Relaxed surfaces of La29Se3As24Te4 (C2/m)

Miller indices refer to the conventional cell with roughly a = 79.1 Å, b = 4.4 Å, c = 10.7 Å, beta = 95.0°. A slab's termination, or an adsorbate's site, needn't be the most stable one. Unless it was free, the lattice is the bulk crystal's, which may come from another functional.

A (11 0 -1) slab (96 As, 116 La, 12 Se and 16 Te atoms), relaxed in r2SCAN+rVV10 with the first 120 atoms held:
240
Lattice="4.3857 0 0 0 136.0315 0 0 0 25.1734" pbc="T T F"
La 2.193 41.644 10.913
Te 0 48.365 10.909
As 0 0.089 11.039
La 2.193 2.278 11.048
As 0 4.459 11.042
La 2.193 6.642 11.04
As 0 8.828 11.042
La 2.193 11.005 11.032
As 0 13.198 11.043
La 2.193 15.368 11.027
As 0 17.567 11.047
La 2.193 19.727 11.015
As 0 21.936 11.042
La 2.193 24.085 11.025
La 2.193 28.384 11.003
Se 0 39.559 11.042
As 0 43.88 11.015
La 2.193 46.029 10.998
As 0 52.825 11.027
As 0 57.182 11.042
As 0 61.551 11.037
As 0 65.92 11.041
As 0 70.29 11.041
La 2.193 72.476 11.044
As 0 74.659 11.042
La 2.193 76.84 11.036
As 0 79.029 11.045
La 2.193 81.203 11.028
As 0 83.399 11.045
La 2.193 85.568 11.019
La 2.193 89.929 11.011
La 2.193 94.32 10.981
Se 0 105.532 11.008
La 2.193 107.575 11.042
Te 0 114.137 10.999
La 2.193 116.467 11.032
As 0 118.633 10.991
As 0 123.002 11.029
As 0 127.381 11.03
As 0 131.751 11.039
As 0 26.293 11.057
La 2.193 33.09 11.086
As 0 35.238 11.069
La 2.193 50.734 11.081
La 2.193 55.034 11.059
La 2.193 59.391 11.069
La 2.193 63.751 11.057
La 2.193 68.113 11.052
As 0 87.769 11.054
As 0 92.147 11.055
As 0 96.517 11.093
La 2.193 98.683 11.052
Te 0 101.013 11.085
Se 0 109.618 11.076
La 2.193 120.829 11.103
La 2.193 125.221 11.073
La 2.193 129.582 11.065
La 2.193 133.946 11.056
Te 0 30.753 11.175
La 2.193 37.474 11.171
La 0 105.264 14.002
Te 2.193 111.985 13.999
La 0 0.065 14.133
As 2.193 2.248 14.132
La 0 4.429 14.126
As 2.193 6.618 14.134
La 0 8.792 14.117
As 2.193 10.987 14.134
La 0 13.157 14.108
As 2.193 15.358 14.143
La 0 17.517 14.1
As 2.193 19.736 14.145
La 0 21.909 14.07
La 0 26.272 14.141
Se 2.193 33.12 14.097
La 0 35.164 14.131
Te 2.193 41.726 14.088
La 0 44.056 14.121
As 2.193 46.222 14.081
As 2.193 50.591 14.118
As 2.193 54.97 14.12
As 2.193 59.34 14.128
La 0 61.535 14.146
As 2.193 63.709 14.129
La 0 65.898 14.137
As 2.193 68.079 14.131
La 0 70.262 14.13
As 2.193 72.449 14.132
La 0 74.626 14.122
As 2.193 76.818 14.133
La 0 78.988 14.116
As 2.193 81.188 14.136
La 0 83.348 14.104
As 2.193 85.556 14.131
La 0 87.705 14.114
As 2.193 89.913 14.146
La 0 92.005 14.092
Se 2.193 103.179 14.131
As 2.193 107.5 14.104
La 0 109.649 14.087
As 2.193 116.446 14.117
La 0 118.654 14.149
As 2.193 120.803 14.131
As 2.193 125.171 14.127
La 0 127.371 14.147
As 2.193 129.541 14.13
La 0 131.733 14.141
As 2.193 133.91 14.131
As 2.193 24.106 14.182
Te 2.193 28.602 14.174
Se 2.193 37.207 14.165
La 0 48.418 14.193
La 0 52.81 14.162
La 0 57.17 14.155
La 0 96.71 14.176
As 2.193 98.858 14.159
La 0 114.354 14.17
La 0 123.011 14.158
Te 2.193 94.373 14.264
La 0 101.095 14.261
Te 2.193 103.237 7.412
Se 2.193 111.966 7.637
Te 2.193 120.784 7.683
Te 2.193 50.779 7.918
As 2.193 116.282 7.905
La 0 0.105 8.044
As 2.193 2.281 7.989
La 0 4.462 8.041
As 2.193 6.649 7.986
La 0 8.825 8.037
As 2.193 11.017 7.981
La 0 13.192 8.035
As 2.193 15.385 7.978
La 0 17.558 8.037
As 2.193 19.753 7.967
La 0 21.92 8.042
As 2.193 24.126 7.97
La 0 26.272 8.04
As 2.193 28.497 7.985
La 0 30.672 7.986
La 0 35.031 8.039
Te 2.193 37.225 7.997
La 0 43.918 7.977
La 0 52.995 7.993
As 2.193 55.172 8.015
La 0 57.285 8.045
As 2.193 59.46 8.01
La 0 61.603 8.043
As 2.193 63.787 8
La 0 65.945 8.042
As 2.193 68.134 7.995
La 0 70.299 8.04
As 2.193 72.492 7.988
La 0 74.66 8.038
As 2.193 76.857 7.983
La 0 79.023 8.036
As 2.193 81.226 7.976
La 0 83.388 8.034
As 2.193 85.601 7.968
La 0 87.754 8.036
As 2.193 89.981 7.967
La 0 92.124 8.027
As 2.193 94.365 7.956
As 2.193 98.756 7.965
La 0 100.836 8.015
As 2.193 107.69 7.997
La 0 114.147 7.954
La 0 118.381 8.048
As 2.193 125.244 7.966
As 2.193 129.59 7.987
As 2.193 133.948 7.991
As 2.193 32.804 8.071
Se 2.193 41.939 8.063
Se 2.193 45.881 8.129
La 0 96.502 8.058
La 0 105.525 8.093
La 0 123.22 8.076
La 0 127.476 8.054
La 0 131.792 8.05
La 0 109.868 8.188
La 2.193 32.871 16.986
Se 0 96.858 17.044
La 2.193 2.245 17.132
La 2.193 6.602 17.129
La 2.193 10.946 17.123
La 2.193 15.263 17.119
La 2.193 19.519 17.098
La 2.193 24.358 17.125
La 2.193 37.214 17.08
La 2.193 46.236 17.116
La 2.193 50.615 17.146
La 2.193 54.985 17.137
La 2.193 59.351 17.139
La 2.193 63.716 17.137
La 2.193 68.079 17.136
La 2.193 72.439 17.133
La 2.193 76.793 17.131
La 2.193 81.136 17.13
La 2.193 85.453 17.128
Se 0 100.799 17.111
La 2.193 107.707 17.135
As 0 109.935 17.103
La 2.193 116.466 17.133
La 2.193 120.818 17.131
La 2.193 125.18 17.137
La 2.193 129.547 17.138
La 2.193 133.913 17.136
As 0 0.058 17.187
As 0 4.426 17.184
As 0 8.791 17.183
As 0 13.148 17.186
As 0 17.495 17.207
La 2.193 28.592 17.219
As 0 35.049 17.176
La 2.193 41.902 17.158
As 0 43.983 17.209
As 0 48.373 17.217
As 0 52.757 17.206
As 0 57.137 17.205
As 0 61.512 17.198
As 0 65.882 17.191
As 0 70.247 17.185
As 0 74.605 17.178
As 0 78.952 17.173
As 0 83.279 17.163
As 0 87.567 17.158
La 2.193 89.743 17.181
La 2.193 98.82 17.196
Te 0 105.514 17.177
La 2.193 112.067 17.187
As 0 114.241 17.188
As 0 118.613 17.204
As 0 122.985 17.207
As 0 127.353 17.196
As 0 131.721 17.192
As 0 26.456 17.268
Te 0 91.96 17.256
Te 0 21.954 17.49
Se 0 30.773 17.536
Te 0 39.501 17.762

A (512) slab (96 As, 116 La, 12 Se and 16 Te atoms), relaxed in r2SCAN+rVV10:
240
Lattice="13.8707 0 0 4.2588 40.5426 0 0 0 30.4105" pbc="T T F"
Te 11.018 29.445 7.67
La 8.239 27.939 8.077
As 5.652 26.607 8.302
La 12.291 26.69 8.462
La 2.941 25.312 8.644
As 9.684 25.455 8.62
As 13.941 24.216 8.733
La 6.956 24.034 8.955
La 11.114 22.724 9.108
As 4.17 22.754 9.061
As 8.379 21.403 9.256
La 15.273 21.409 9.317
As 12.788 40.506 9.272
As 12.518 20.099 9.436
Se 15.148 35.232 9.373
Te 7.212 38.322 9.388
La 5.584 20.049 9.534
La 10.131 39.527 9.451
La 13.942 37.964 9.647
La 9.749 18.71 9.722
As 2.808 18.751 9.651
As 6.976 17.384 9.856
La 13.913 17.378 9.915
As 11.197 36.821 9.898
Te 3.944 30.061 9.983
La 4.204 16.034 10.115
As 11.148 16.034 10.055
La 8.285 35.474 10.145
As 15.309 14.686 10.249
La 8.372 14.681 10.314
La 12.582 34.17 10.275
As 5.604 13.332 10.452
La 12.541 13.332 10.509
Se 9.881 32.915 10.474
Se 5.657 34.158 10.491
La 16.756 33.031 10.563
La 2.836 11.986 10.707
As 9.771 11.976 10.651
As 13.939 10.621 10.85
La 11.265 30.247 10.82
La 7.003 10.634 10.905
As 13.975 31.579 10.9
As 4.234 9.266 11.049
La 11.17 9.284 11.106
Te 8.297 28.917 11.062
As 8.406 7.911 11.25
La 5.428 27.434 11.162
La 15.232 28.876 11.231
La 1.467 7.935 11.303
As 12.49 27.432 11.311
La 5.639 6.579 11.503
As 12.569 6.561 11.455
As 2.746 26.068 11.531
As 2.873 5.199 11.653
La 9.804 5.23 11.689
La 9.701 25.966 11.699
As 7.014 3.857 11.837
La 13.879 24.65 11.81
La 13.977 3.899 11.927
As 6.927 24.71 11.881
La 8.467 1.148 11.988
As 11.112 23.306 12.035
As 11.25 2.518 12.076
La 4.258 2.557 12.119
La 4.184 23.282 12.119
As 1.508 1.164 12.3
La 8.333 21.918 12.289
As 15.27 21.956 12.254
As 9.915 40.246 12.365
As 5.57 20.589 12.479
La 12.512 20.562 12.482
La 16.933 40.48 12.54
La 7.112 38.981 12.553
La 2.802 19.211 12.689
As 9.737 19.224 12.677
Te 14.146 38.738 12.679
Te 4.265 37.515 12.805
La 6.969 17.853 12.893
As 13.907 17.861 12.872
La 11.173 37.392 12.85
As 4.2 16.507 13.077
La 11.138 16.495 13.085
As 8.393 36.081 13.074
Se 12.451 34.69 13.158
As 8.369 15.147 13.278
La 15.304 15.142 13.282
La 5.612 34.613 13.341
La 5.6 13.788 13.481
As 12.536 13.788 13.476
La 9.765 33.336 13.506
Se 16.736 33.361 13.519
As 2.833 12.431 13.675
La 9.767 12.433 13.68
La 13.944 32.184 13.834
As 7 11.074 13.875
La 13.935 11.078 13.878
As 11.19 30.665 13.964
Se 7.116 32.038 13.962
La 4.233 9.72 14.076
As 11.167 9.716 14.078
As 1.464 8.357 14.274
La 8.398 8.365 14.276
Te 15.347 29.342 14.286
La 8.458 29.36 14.303
La 12.456 27.878 14.439
Te 5.529 28.029 14.382
As 5.634 6.991 14.479
La 12.566 7.01 14.481
La 16.608 26.417 14.612
As 9.797 5.633 14.672
La 2.861 5.661 14.686
As 9.693 26.574 14.695
La 7.046 4.273 14.85
As 13.969 4.274 14.905
La 6.943 25.113 14.948
As 13.861 25.159 14.881
As 4.269 2.903 15.077
La 11.179 2.938 15.086
As 4.169 23.827 15.144
La 11.089 23.76 15.098
As 8.425 1.505 15.267
La 1.505 1.572 15.313
As 8.325 22.429 15.333
La 15.286 22.395 15.324
La 5.651 0.219 15.462
As 12.603 0.173 15.529
As 12.495 21.058 15.505
La 5.548 21.059 15.56
As 2.797 19.699 15.738
La 9.733 19.672 15.725
As 7.16 39.301 15.715
La 14.115 39.458 15.798
As 6.96 18.341 15.932
La 13.899 18.322 15.929
Te 11.323 37.846 16.029
La 4.397 37.997 15.971
La 4.196 16.968 16.135
As 11.13 16.975 16.137
La 8.394 36.515 16.107
Te 15.376 36.533 16.125
La 8.361 15.612 16.334
As 15.298 15.616 16.333
Se 9.737 33.837 16.448
As 5.662 35.21 16.446
As 5.594 14.259 16.536
La 12.53 14.254 16.532
La 16.779 33.691 16.577
La 2.827 12.899 16.731
As 9.761 12.902 16.735
La 6.994 11.544 16.929
As 13.928 11.544 16.934
La 7.088 32.539 16.905
Se 13.988 32.513 16.892
As 4.225 10.185 17.133
La 11.16 10.19 17.129
La 11.24 31.262 17.07
La 1.456 8.837 17.326
As 8.394 8.825 17.334
As 8.46 29.794 17.337
Se 4.401 31.185 17.253
La 5.625 7.479 17.518
As 12.558 7.471 17.538
Te 12.588 28.36 17.606
La 5.679 28.483 17.56
As 2.857 6.109 17.733
La 9.792 6.121 17.721
Te 16.578 27.137 17.731
As 7.024 4.744 17.932
La 13.953 4.771 17.928
La 13.79 25.395 17.871
La 9.741 26.894 17.858
As 6.937 25.629 18.046
La 4.261 3.414 18.122
As 11.086 24.168 18.11
As 11.195 3.376 18.156
La 8.41 2.05 18.292
La 8.336 22.775 18.292
As 15.214 22.815 18.334
As 1.482 2.026 18.376
La 4.127 24.185 18.423
As 5.667 0.622 18.53
La 12.488 21.433 18.484
La 12.586 0.682 18.6
As 5.58 21.475 18.573
La 2.79 20.103 18.721
La 7.152 39.909 18.711
As 9.721 20.133 18.758
La 6.955 18.753 18.908
As 14.107 39.807 18.88
As 13.896 18.771 18.955
La 11.127 17.397 19.107
As 4.363 38.442 19.099
As 4.188 17.421 19.161
La 15.492 36.998 19.179
La 11.425 38.441 19.249
La 15.295 16.049 19.304
Te 8.555 36.958 19.349
As 8.36 16.066 19.362
La 5.591 14.698 19.505
As 16.748 34.296 19.511
As 12.525 14.711 19.561
La 5.588 35.628 19.591
La 9.758 13.347 19.703
As 2.823 13.356 19.76
La 13.967 32.843 19.847
La 13.924 12 19.901
Se 11.195 31.717 19.92
Se 6.972 32.96 19.937
As 6.99 12 19.959
La 4.222 10.651 20.096
La 4.271 31.705 20.135
As 11.155 10.646 20.161
La 8.39 9.298 20.295
La 8.568 30.4 20.266
As 1.446 9.298 20.356
Te 12.909 35.814 20.428
La 12.552 7.954 20.495
As 5.656 29.054 20.512
As 5.618 7.948 20.554
La 2.845 6.622 20.689
As 9.786 6.581 20.759
La 16.782 27.91 20.764
La 7.01 5.283 20.877
As 13.947 5.234 20.975
La 6.722 26.348 20.959
Te 9.64 27.553 21.023
Se 15.575 30.642 21.038
La 11.192 3.923 21.093
As 4.065 25.369 21.139
As 4.215 3.929 21.154
La 1.48 2.608 21.302
As 8.424 2.578 21.35
La 5.638 1.298 21.455
As 12.524 1.116 21.677
La 9.653 0.02 21.766
As 7.169 40.419 21.79
La 4.562 39.185 21.949
As 11.201 39.268 22.109
La 8.614 37.936 22.333
Te 5.834 36.43 22.741

A (511) slab (72 As, 87 La, 9 Se and 12 Te atoms), relaxed in r2SCAN+rVV10 with the first 63 atoms held:
180
Lattice="11.6057 0 0 0.9466 40.7547 0 0 0 27.1938" pbc="T T F"
La 9.179 31.116 11.486
Te 7.471 33.919 11.58
Se 4.263 39.043 11.717
Te 0.109 3.411 11.853
La 10.007 6.214 11.948
As 8.375 8.764 12.001
La 6.709 11.393 12.062
As 5.046 13.967 12.109
La 3.381 16.578 12.165
As 1.716 19.173 12.217
La 11.657 21.763 12.268
As 9.992 24.38 12.326
La 8.324 26.946 12.368
As 6.665 29.598 12.44
La 4.94 32.102 12.439
Te 3.416 34.887 12.607
La 9.069 1.829 12.733
La 1.787 37.612 12.712
Se 11.596 40.021 12.654
As 7.574 4.528 12.887
La 5.909 7.209 12.964
As 4.232 9.769 13.001
La 2.565 12.402 13.063
As 0.898 14.982 13.11
La 10.839 17.589 13.165
As 9.174 20.189 13.219
La 7.509 22.774 13.268
As 5.842 25.397 13.328
La 4.179 27.958 13.37
As 2.498 30.604 13.43
La 0.84 33.205 13.487
As 10.924 35.915 13.634
As 6.604 0.274 13.697
La 9.238 38.472 13.665
La 5.083 2.984 13.844
As 3.425 5.585 13.9
La 1.744 8.231 13.96
As 11.686 10.792 14.003
La 10.02 13.415 14.062
As 8.355 16 14.112
La 6.69 18.6 14.165
As 5.025 21.207 14.22
La 3.358 23.787 14.267
As 1.691 26.42 14.329
La 11.62 28.98 14.366
As 9.955 31.661 14.443
La 8.459 34.36 14.598
La 5.083 39.332 14.618
Te 2.507 1.303 14.724
Se 6.879 36.922 14.676
La 0.984 4.087 14.891
As 10.864 6.591 14.891
La 9.205 9.244 14.962
As 7.537 11.809 15.004
La 5.872 14.426 15.062
As 4.207 17.016 15.113
La 2.542 19.611 15.165
As 0.877 22.222 15.222
La 10.82 24.796 15.268
As 9.154 27.425 15.33
La 7.522 29.975 15.382
Te 5.814 32.778 15.477
Se 2.606 37.901 15.614
Te 1.569 4.816 7.782
Te 4.831 35.717 8.036
Se 5.843 39.888 8.051
La 11.368 7.351 8.161
As 9.795 9.89 8.182
La 8.126 12.432 8.27
As 6.512 15.027 8.275
Se 0.517 0.241 8.421
La 4.825 17.592 8.372
As 3.198 20.219 8.377
La 1.508 22.774 8.478
As 11.48 25.427 8.489
La 9.798 27.965 8.599
La 6.49 33.09 8.632
As 8.182 30.629 8.66
La 10.876 2.907 8.84
La 3.463 38.713 8.841
As 9.192 5.658 9.026
As 5.829 10.894 9.143
La 7.492 8.315 9.156
As 2.508 16.096 9.243
La 4.177 13.509 9.265
As 10.79 21.296 9.346
La 0.86 18.698 9.37
La 9.145 23.889 9.476
As 7.462 26.501 9.455
La 5.822 29.08 9.592
As 4.141 31.72 9.572
La 2.496 34.392 9.65
La 10.944 39.63 9.807
As 8.393 1.497 9.891
As 0.971 37.029 9.864
La 6.809 4.142 9.994
As 5.108 6.748 10.102
La 3.446 9.386 10.185
As 1.768 11.948 10.198
La 11.729 14.575 10.29
As 10.05 17.158 10.299
La 8.404 19.762 10.396
As 6.722 22.366 10.4
La 5.076 24.953 10.5
As 3.389 27.584 10.502
La 1.737 30.167 10.593
As 11.68 32.827 10.616
La 6.777 40.485 10.587
La 10.217 35.487 10.735
Te 4.201 2.483 10.775
La 2.646 5.234 10.773
Se 8.609 38.004 10.777
As 0.896 7.763 10.897
La 10.854 10.407 10.957
As 9.181 12.975 10.998
La 7.532 15.581 11.047
As 5.859 18.167 11.095
La 4.209 20.766 11.149
As 2.536 23.365 11.202
La 0.886 25.957 11.26
As 10.821 28.565 11.331
Te 10.077 2.224 15.933
La 8.329 5.03 15.961
As 6.713 7.606 16.034
La 5.04 10.229 16.072
As 3.389 12.821 16.134
La 1.714 15.423 16.181
As 11.67 18.023 16.239
La 9.995 20.611 16.283
As 8.345 23.22 16.339
La 6.672 25.787 16.372
As 5.022 28.442 16.443
La 3.279 30.954 16.536
La 11.611 36.386 16.453
La 7.306 0.694 16.554
La 4.179 6.029 16.733
Te 1.728 33.787 16.657
Se 9.922 38.871 16.659
As 5.836 3.33 16.773
As 2.533 8.598 16.84
La 0.847 11.239 16.828
As 10.807 13.821 16.933
La 9.123 16.429 16.933
As 7.479 19.032 17.034
La 5.799 21.616 17.038
As 4.156 24.246 17.137
La 2.477 26.801 17.141
As 0.818 29.464 17.245
La 10.731 32.021 17.32
As 9.211 34.744 17.48
La 7.542 37.275 17.497
As 5.886 39.883 17.527
La 3.405 1.829 17.671
La 11.704 7.116 17.735
As 1.779 4.443 17.795
As 10.066 9.686 17.882
La 8.383 12.305 17.852
As 6.738 14.894 17.986
La 5.062 17.494 17.959
As 3.414 20.096 18.09
La 1.744 22.683 18.062
As 11.698 25.304 18.191
La 10.035 27.871 18.166
As 8.328 30.568 18.318
La 3.611 38.338 18.34
La 6.674 33.238 18.461
La 11.053 3.112 18.791
As 9.381 5.535 18.751
La 7.728 8.242 18.753
As 6.052 10.758 18.85
La 4.413 13.42 18.854
Se 5.332 35.998 18.912
As 2.724 15.972 18.957
La 1.096 18.601 18.959
As 11.012 21.172 19.06
La 9.399 23.764 19.061
As 7.726 26.325 19.158
La 6.151 28.848 19.168
Te 1.106 0.26 19.273
Te 4.355 31.416 19.548

A (14 0 -1) slab (48 As, 58 La, 6 Se and 8 Te atoms), relaxed in r2SCAN+rVV10 with the first 72 atoms held:
120
Lattice="4.3857 0 0 2.1928 81.7293 0 0 0 30.6302" pbc="T T F"
La 2.193 19.187 12.064
As 4.386 74.509 12.146
As 4.386 21.359 12.314
La 2.193 76.699 12.429
La 2.193 23.523 12.551
As 4.386 78.836 12.655
As 4.386 25.701 12.81
La 2.193 81.028 12.932
La 2.193 27.858 13.04
Se 2.193 54.583 12.962
As 2.193 1.448 13.146
La 4.386 56.609 13.228
As 4.386 30.041 13.309
La 4.386 3.631 13.415
La 2.193 32.191 13.523
Se 2.193 58.636 13.493
As 2.193 5.789 13.645
As 4.386 34.382 13.8
La 4.386 7.966 13.904
Te 2.193 63.134 13.929
La 2.193 36.519 14.026
As 2.193 10.13 14.141
La 4.386 65.445 14.226
As 4.386 38.71 14.309
La 4.386 12.302 14.391
As 2.193 67.602 14.431
La 2.193 40.794 14.492
As 2.193 14.471 14.637
La 4.386 69.771 14.791
La 4.386 16.639 14.878
Te 4.386 43.128 14.932
As 2.193 71.939 14.964
As 2.193 18.813 15.135
La 2.193 45.459 15.109
As 4.386 47.596 15.336
La 4.386 74.138 15.259
La 4.386 20.975 15.365
As 2.193 76.289 15.462
As 2.193 23.154 15.631
La 2.193 49.806 15.691
La 4.386 78.472 15.746
Se 4.386 51.892 15.799
La 4.386 25.312 15.851
La 2.193 53.978 15.907
As 2.193 80.63 15.966
As 2.193 27.495 16.135
La 2.193 1.08 16.232
La 4.386 29.646 16.338
As 4.386 56.188 16.262
As 4.386 3.242 16.462
La 2.193 58.325 16.488
As 2.193 31.845 16.633
La 2.193 5.416 16.719
Te 4.386 60.656 16.665
La 4.386 34.013 16.806
As 4.386 7.583 16.96
La 2.193 62.99 17.105
La 2.193 9.752 17.206
As 2.193 36.182 17.166
As 4.386 65.074 17.288
La 4.386 38.339 17.371
As 4.386 11.924 17.456
La 2.193 67.265 17.571
La 2.193 14.089 17.693
Te 2.193 40.65 17.668
As 4.386 69.401 17.797
As 4.386 16.266 17.952
La 2.193 71.593 18.074
La 2.193 18.423 18.182
As 4.386 73.742 18.288
As 4.386 20.607 18.451
La 2.193 75.926 18.557
Se 2.193 63.951 7.905
La 4.386 65.939 8.075
Se 2.193 67.87 8.389
Te 2.193 72.862 8.734
La 4.386 75.063 9.133
As 2.193 77.195 9.416
La 4.386 79.298 9.693
As 2.193 81.449 9.902
As 4.386 57.073 10.143
La 2.193 1.85 10.178
La 2.193 55.198 10.155
As 4.386 4.014 10.382
Se 4.386 61.23 10.542
La 2.193 6.162 10.669
La 2.193 59.225 10.661
La 2.193 63.4 10.713
As 4.386 8.332 10.87
As 4.386 65.574 11.127
La 2.193 10.489 11.161
La 2.193 67.736 11.25
As 4.386 12.665 11.357
Te 4.386 70.077 11.547
La 2.193 14.827 11.652
As 4.386 17.014 11.825
La 2.193 72.435 11.833
La 2.193 22.765 18.678
As 4.386 78.069 18.796
As 4.386 24.907 18.913
La 2.193 80.29 18.959
La 2.193 27.101 19.172
As 2.193 0.697 19.26
As 4.386 29.236 19.44
La 4.386 2.903 19.451
As 2.193 5.041 19.749
La 2.193 31.502 19.791
La 4.386 7.239 19.945
Te 4.386 33.738 19.965
As 2.193 9.376 20.238
La 4.386 11.571 20.437
As 2.193 13.703 20.726
La 4.386 15.892 20.927
As 2.193 18.015 21.216
La 4.386 20.198 21.416
As 2.193 22.302 21.709
La 4.386 24.474 21.896
As 2.193 26.537 22.187
La 4.386 28.713 22.43
Te 2.193 30.857 22.941

A (511) slab (72 As, 87 La, 9 Se and 12 Te atoms), relaxed in r2SCAN+rVV10 with the first 67 atoms held:
180
Lattice="11.6057 0 0 0.9466 40.7547 0 0 0 27.1631" pbc="T T F"
La 1.768 37.049 11.444
Se 3.565 34.64 11.502
Te 11.745 39.774 11.55
La 9.275 1.805 11.717
As 7.55 4.308 11.717
La 5.89 6.961 11.788
As 4.223 9.526 11.83
La 2.557 12.143 11.888
As 0.892 14.733 11.939
La 10.834 17.329 11.991
As 9.168 19.939 12.048
La 7.506 22.513 12.095
As 5.839 25.142 12.156
La 4.207 27.692 12.208
Te 2.499 30.495 12.303
Se 10.897 35.618 12.44
Te 7.69 40.742 12.576
La 5.035 2.79 12.671
As 3.403 5.34 12.723
La 1.737 7.969 12.785
As 11.68 10.543 12.832
La 10.014 13.153 12.888
As 8.35 15.749 12.94
La 6.685 18.339 12.991
As 5.02 20.956 13.049
La 3.352 23.521 13.091
As 1.693 26.174 13.163
La 11.573 28.678 13.162
Te 10.049 31.462 13.33
La 8.421 34.188 13.435
Se 6.624 36.597 13.377
La 5.044 39.16 13.455
As 2.602 1.104 13.61
La 0.937 3.785 13.687
As 10.865 6.345 13.724
La 9.199 8.978 13.786
As 7.532 11.558 13.833
La 5.867 14.165 13.888
As 4.202 16.765 13.942
La 2.537 19.35 13.991
As 0.87 21.973 14.05
La 10.813 24.534 14.093
As 9.132 27.18 14.153
La 7.474 29.781 14.21
As 5.953 32.491 14.357
La 4.266 35.048 14.388
As 2.579 37.604 14.42
As 10.059 2.161 14.623
La 1.058 40.315 14.567
La 8.378 4.807 14.683
As 6.714 7.367 14.726
La 5.048 9.991 14.785
As 3.383 12.576 14.834
La 1.718 15.176 14.888
As 11.659 17.783 14.943
La 9.992 20.363 14.99
As 8.325 22.996 15.052
La 6.648 25.555 15.089
As 4.983 28.237 15.166
La 3.487 30.936 15.321
La 11.717 35.908 15.341
Se 1.907 33.498 15.399
Te 10.088 38.633 15.446
La 7.617 0.663 15.614
As 5.892 3.167 15.614
La 4.233 5.819 15.685
As 2.565 8.384 15.727
La 10.544 3.225 7.825
As 8.949 5.476 7.884
La 7.261 8.056 7.998
As 5.68 10.59 7.988
La 3.99 13.167 8.094
As 2.376 15.769 8.095
La 0.685 18.331 8.199
As 10.672 20.954 8.21
Te 4.308 31.362 8.233
La 8.991 23.491 8.311
As 7.396 26.098 8.342
La 5.762 28.592 8.447
Te 8.359 1.228 8.5
Te 11.316 32.404 8.627
La 6.58 3.935 8.922
As 4.981 6.475 8.85
Se 12.415 36.639 8.853
La 3.333 9.088 9.002
As 1.675 11.658 8.961
La 11.636 14.262 9.095
As 9.964 16.849 9.066
Se 8.036 37.61 9.119
La 8.319 19.443 9.2
As 6.639 22.045 9.175
La 4.995 24.627 9.311
As 3.315 27.3 9.29
La 1.628 29.96 9.272
La 10.077 35.347 9.553
La 6.773 40.218 9.607
As 4.221 2.215 9.734
La 2.614 4.94 9.919
As 0.926 7.478 9.886
La 10.9 10.144 10.016
As 9.219 12.71 10.016
La 7.579 15.324 10.119
As 5.897 17.918 10.123
La 4.254 20.51 10.224
As 2.57 23.133 10.227
La 0.94 25.736 10.318
As 10.893 28.374 10.32
La 9.179 31.01 10.368
As 0.08 3.274 10.504
La 5.945 36.187 10.525
As 7.632 33.644 10.628
As 4.34 38.829 10.59
La 1.846 0.654 10.721
La 10.03 5.993 10.735
As 8.352 8.528 10.709
La 6.703 11.15 10.781
As 5.032 13.726 10.816
La 3.384 16.327 10.874
As 1.712 18.921 10.926
La 11.668 21.517 10.982
As 10.007 24.129 11.044
La 8.365 26.712 11.094
As 6.679 29.361 11.206
La 5.146 32.097 11.208
La 0.883 10.988 15.886
As 10.837 13.589 15.954
La 9.163 16.18 16.009
As 7.511 18.791 16.068
La 5.835 21.369 16.111
As 4.183 23.999 16.184
La 2.531 26.548 16.246
Te 0.839 29.379 16.369
Se 9.268 34.436 16.448
La 3.272 1.612 16.466
As 1.687 4.186 16.528
Te 5.965 39.687 16.544
La 11.629 6.794 16.553
As 9.98 9.381 16.65
La 8.296 11.987 16.659
As 6.65 14.589 16.759
La 4.969 17.177 16.764
As 3.326 19.797 16.865
La 1.646 22.352 16.869
As 11.618 25.001 16.984
La 9.91 27.445 17
La 6.721 32.991 17.15
Se 5.029 35.446 17.343
La 3.347 38.084 17.31
Te 8.464 30.328 17.363
La 10.887 2.61 17.502
As 1.853 40.697 17.498
As 9.248 5.244 17.591
La 7.559 7.849 17.577
As 5.909 10.446 17.706
La 4.231 13.048 17.683
As 2.582 15.652 17.817
La 0.908 18.241 17.788
As 10.859 20.853 17.922
La 9.184 23.409 17.891
As 7.516 26.042 18.026
La 5.847 28.596 18.024
As 4.353 31.332 18.182
La 2.658 33.907 18.208
As 1.011 36.445 18.188
As 8.47 1.186 18.379
La 6.89 3.775 18.402
As 5.186 6.322 18.488
La 3.572 8.956 18.513
La 10.848 39.179 18.471
As 1.887 11.518 18.658
La 11.866 14.163 18.677
As 10.164 16.745 18.787
La 8.543 19.347 18.788
As 6.823 21.962 18.902
La 5.214 24.516 18.909
As 3.5 27.194 19.062
La 10.452 34.763 19.147
La 2.095 29.836 19.214
Se 12.297 32.415 19.808
Te 9.185 37.236 20.26
